Relaxed structures from a DFT study of a free-standing (100) film of 4 cation layers cut from polar orthorhombic (Pca21) Hf0.5Zr0.5O2; polar axis c, Hf and Zr in alternate planes, bare

They can include metastable forms, forms that only their symmetry keeps from distorting, and reference structures, such as a clean host or a free molecule. Many lattices were held, and may come from another functional. Learned potentials proposed many of the starting structures, and made any amorphous part.

A film (4 Hf, 16 O and 4 Zr atoms), relaxed in r2SCAN+rVV10:
24
Lattice="5.0387 0 0 0 5.0614 0 0 0 23.9" pbc="T T F"
O 4.981 0.176 7.02
O 2.458 2.564 6.977
Zr 1.231 3.894 7.829
Hf 3.715 1.366 8.026
O 4.881 2.835 8.739
O 2.436 0.027 8.934
O 2.486 2.518 9.623
O 4.886 0.329 9.705
Zr 3.785 3.834 10.481
Hf 1.332 1.255 10.726
O 0.197 2.814 11.421
O 2.598 5.01 11.674
O 2.574 2.44 12.277
O 0.148 0.257 12.361
Zr 1.235 3.744 13.157
Hf 3.699 1.164 13.391
O 4.893 2.649 14.119
O 2.43 4.941 14.311
O 4.905 0.073 15.041
O 2.493 2.363 14.997
Zr 3.781 3.671 15.901
Hf 1.302 1.091 15.968
O 0.045 2.445 16.809
O 2.501 4.895 16.923

A film (4 Hf, 16 O and 4 Zr atoms), relaxed in r2SCAN+rVV10:
24
Lattice="5.0387 0 0 0 5.0614 0 0 0 24.1" pbc="T T F"
O 4.881 0.587 7.008
O 2.364 2.926 7.182
Zr 1.118 4.391 7.876
Hf 3.661 1.745 8.138
O 4.914 3.174 8.763
O 2.53 0.241 9.04
O 0.02 0.566 9.652
O 2.702 2.634 9.92
Zr 3.956 4.141 10.538
Hf 1.452 1.391 10.868
O 0.193 2.891 11.451
O 2.534 4.954 11.8
O 0.013 0.255 12.317
O 2.373 2.296 12.616
Zr 1.082 3.771 13.234
Hf 3.611 1.04 13.559
O 4.859 2.531 14.174
O 2.468 4.674 14.461
O 4.99 4.95 15.068
O 2.629 2.034 15.296
Zr 3.888 3.43 16.008
Hf 1.399 0.787 16.156
O 0.162 2.213 16.909
O 2.616 4.601 17.092
